Relaxed structures from a DFT study of the reaction O-HfBr3* + H2O → O-HfBr2(OH)* + HBr (co-reactant's ligand exchange; following O-H* + HfBr4 → O-HfBr3* + HBr; the grafted Hf is bonded to two O and one OH of the surface) on hydroxylated monoclinic HfO2(-111), with 2.3 terminal OH and 2.3 bridging OH per nm²

They can include metastable forms and reference structures, such as a clean host or a free molecule. Learned potentials proposed many of the starting structures, and made any amorphous part.

A slab (Br2H12Hf37O79), relaxed in r2SCAN+rVV10 with the first 45 atoms held:
130
Lattice="11.8704 0 0 -4.9449 11.0328 0 0 0 27.5" pbc="T T F"
H 5.751 0.775 6.004
H 0.148 4.439 6
H 6.411 8.122 6.001
O 6.536 0.742 6.556
O 0.933 4.409 6.553
O 7.196 8.091 6.554
H 7.313 2.317 6.789
H 1.708 5.995 6.787
H -3.897 9.674 6.787
O 7.827 3.063 7.194
O 2.221 6.74 7.193
O -3.384 10.418 7.194
O 10.59 0.437 7.717
O 4.985 4.115 7.717
O -0.62 7.793 7.717
O 4.18 0.523 7.891
O -1.425 4.201 7.891
O 4.84 7.878 7.891
O 1.743 1.992 8.309
Hf 9.5 2.307 8.263
O 8.008 5.67 8.308
Hf 3.895 5.984 8.263
O 2.403 9.348 8.307
Hf -1.71 9.662 8.263
Hf 6.26 0.164 8.485
O 8.253 0.694 8.528
Hf 3.756 2.563 8.468
Hf 0.655 3.841 8.484
O 2.648 4.372 8.528
Hf -1.849 6.241 8.467
Hf 6.92 7.519 8.484
O -2.957 8.05 8.527
Hf 4.416 9.918 8.467
Hf 0.508 0.409 8.787
Hf 6.774 4.087 8.787
Hf 1.168 7.764 8.787
O 5.817 2.116 9.188
O 0.213 5.793 9.187
O 6.478 9.47 9.187
O -0.556 2.245 9.378
O 5.71 5.923 9.378
O 0.104 9.6 9.378
O 8.502 3.201 9.728
O 2.897 6.879 9.728
O -2.708 10.556 9.728
O 3.699 2.762 10.43
O -1.895 6.455 10.437
O 4.356 10.132 10.433
O 6.61 0.151 10.795
O 1.016 3.847 10.79
O 7.28 7.5 10.792
O 0.19 0.292 10.932
O 6.471 3.977 10.942
O 0.869 7.657 10.95
Hf 5.489 1.98 11.307
Hf -0.111 5.657 11.293
Hf 6.15 9.34 11.297
Hf -0.28 2.288 11.512
Hf 6.002 5.955 11.543
O 4.224 0.401 11.614
O -1.387 4.092 11.576
O 4.881 7.773 11.592
Hf 0.392 9.643 11.592
O 9.626 1.682 11.684
O 4.016 5.37 11.685
Hf 2.907 7.196 11.743
O -1.572 9.016 11.695
Hf -2.684 10.824 11.741
Hf 8.51 3.487 11.761
Hf 8.35 0.126 11.997
Hf 2.784 3.794 11.981
Hf -2.847 7.459 11.993
O 1.747 1.782 12.292
O 8.054 5.459 12.352
O 2.42 9.173 12.354
O 7.229 1.953 12.522
O 1.626 5.642 12.546
O -3.961 9.303 12.497
O 4.538 2.97 12.846
O 5.182 10.35 12.843
O -1.047 6.631 12.876
O -0.285 2.609 13.558
O 6.016 6.244 13.551
O 0.374 9.898 13.649
O 3.194 7.25 13.883
O -2.365 10.886 13.937
O 8.85 3.518 13.952
O 2.425 3.678 14.057
O -3.184 7.319 14.083
O 3.068 11.025 14.115
Hf 1.403 1.637 14.369
Hf 7.764 5.368 14.504
Hf 2.126 9.043 14.511
Hf 2.023 5.615 14.727
O 6.271 8.747 14.699
Hf -1.101 6.87 14.836
Hf -3.602 9.265 14.807
Hf 5.148 10.555 14.809
O 0.233 0.066 14.905
O 5.535 1.405 14.907
Hf 7.598 1.937 14.854
Hf 4.526 3.274 14.862
O 6.51 3.797 14.904
O 0.043 5.05 14.942
Hf 5.02 7.183 15.002
O 0.935 7.415 15.046
Hf -1.231 3.418 15.103
Hf -0.635 10.813 15.194
O 4.05 5.33 15.292
O 9.706 1.536 15.379
O -1.532 8.856 15.364
O 3.09 1.757 15.54
O -2.33 5.326 15.589
O 3.933 9.013 15.572
O 0.569 2.572 16.093
O 6.664 6.381 16.087
O 1.124 10.007 16.132
H 7.178 7.115 16.516
O 7.923 8.693 16.71
H 1.618 10.612 16.705
O 7.465 1.763 16.821
O 1.959 4.812 16.827
O 4.222 3.353 17.073
Hf 2.232 2.737 17.222
H 1.074 5.021 17.152
H 6.658 2.009 17.286
H 4.434 4.241 17.383
H -3.251 8.826 17.36
Br 3.249 0.104 17.851
Br 1.377 2.858 19.578

A slab (Br2H12Hf37O79), relaxed in r2SCAN+rVV10 with the first 45 atoms held:
130
Lattice="11.8704 0 0 -4.9449 11.0328 0 0 0 27.5" pbc="T T F"
H 5.751 0.775 6.004
H 0.148 4.439 6
H 6.411 8.122 6.001
O 6.536 0.742 6.556
O 0.933 4.409 6.553
O 7.196 8.091 6.554
H 7.313 2.317 6.789
H 1.708 5.995 6.787
H -3.897 9.674 6.787
O 7.827 3.063 7.194
O 2.221 6.74 7.193
O -3.384 10.418 7.194
O 10.59 0.437 7.717
O 4.985 4.115 7.717
O -0.62 7.793 7.717
O 4.18 0.523 7.891
O -1.425 4.201 7.891
O 4.84 7.878 7.891
O 1.743 1.992 8.309
Hf 9.5 2.307 8.263
O 8.008 5.67 8.308
Hf 3.895 5.984 8.263
O 2.403 9.348 8.307
Hf -1.71 9.662 8.263
Hf 6.26 0.164 8.485
O 8.253 0.694 8.528
Hf 3.756 2.563 8.468
Hf 0.655 3.841 8.484
O 2.648 4.372 8.528
Hf -1.849 6.241 8.467
Hf 6.92 7.519 8.484
O -2.957 8.05 8.527
Hf 4.416 9.918 8.467
Hf 0.508 0.409 8.787
Hf 6.774 4.087 8.787
Hf 1.168 7.764 8.787
O 5.817 2.116 9.188
O 0.213 5.793 9.187
O 6.478 9.47 9.187
O -0.556 2.245 9.378
O 5.71 5.923 9.378
O 0.104 9.6 9.378
O 8.502 3.201 9.728
O 2.897 6.879 9.728
O -2.708 10.556 9.728
O 3.711 2.763 10.439
O -1.891 6.466 10.43
O 4.349 10.125 10.431
O 6.617 0.172 10.812
O 1.018 3.839 10.797
O 7.276 7.515 10.783
O 0.188 0.295 10.935
O 6.465 3.964 10.949
O 0.866 7.657 10.946
Hf 5.493 1.983 11.313
Hf -0.11 5.656 11.288
Hf 6.155 9.336 11.284
O -1.388 4.093 11.543
Hf 5.997 5.958 11.533
O 4.223 0.408 11.593
Hf -0.294 2.29 11.56
O 4.876 7.765 11.584
Hf 0.391 9.649 11.589
O 9.61 1.676 11.678
Hf 8.521 3.507 11.744
O 4.015 5.349 11.694
Hf 2.905 7.181 11.748
O -1.565 9.035 11.712
Hf -2.69 10.845 11.746
Hf 8.353 0.113 12.007
Hf 2.768 3.782 11.984
Hf -2.844 7.476 11.976
O 1.734 1.785 12.311
O 8.047 5.486 12.309
O 2.406 9.154 12.352
O 1.616 5.636 12.545
O -3.955 9.323 12.495
O 7.242 1.963 12.585
O 5.172 10.318 12.823
O 4.533 2.914 12.893
O -1.046 6.638 12.859
O 6.006 6.24 13.536
O -0.317 2.6 13.603
O 0.395 9.977 13.649
O 8.893 3.571 13.858
O 3.176 7.222 13.888
O 2.407 3.67 14.039
O -3.18 7.34 14.048
O -2.349 10.934 13.964
O 3.031 10.987 14.116
Hf 1.365 1.672 14.403
Hf 7.772 5.394 14.462
Hf 2.133 9.03 14.506
Hf 1.96 5.572 14.734
O 6.287 8.702 14.685
Hf 7.669 2.007 14.762
O 6.515 3.81 14.794
Hf -1.1 6.875 14.819
Hf -3.591 9.271 14.807
Hf 5.155 10.492 14.777
O 0.24 0.04 14.918
Hf 4.538 3.284 14.873
O 0 5.018 14.938
Hf 5.018 7.15 15.001
O 5.653 1.431 15.104
O 0.93 7.401 15.06
O 9.709 1.418 15.171
Hf -1.365 3.424 15.229
Hf -0.624 10.839 15.192
O 4.038 5.295 15.306
O -1.521 8.875 15.348
O 3.102 1.844 15.601
O -2.35 5.41 15.572
O 3.93 8.963 15.576
O 0.488 2.548 16.14
O 6.673 6.347 16.066
O 1.088 9.949 16.15
O 8.6 3.028 16.449
H 7.19 7.09 16.486
O 7.924 8.613 16.688
O 2.01 4.711 16.811
H 8.148 3.75 16.902
H 0.96 9.423 16.943
H 2.836 5.066 17.178
Hf 2.088 2.666 17.326
H -3.255 8.749 17.343
Br 4.685 3.389 17.816
Br -1.883 11.011 17.801
O 1.364 2.608 19.092
H 1.285 2.126 19.913
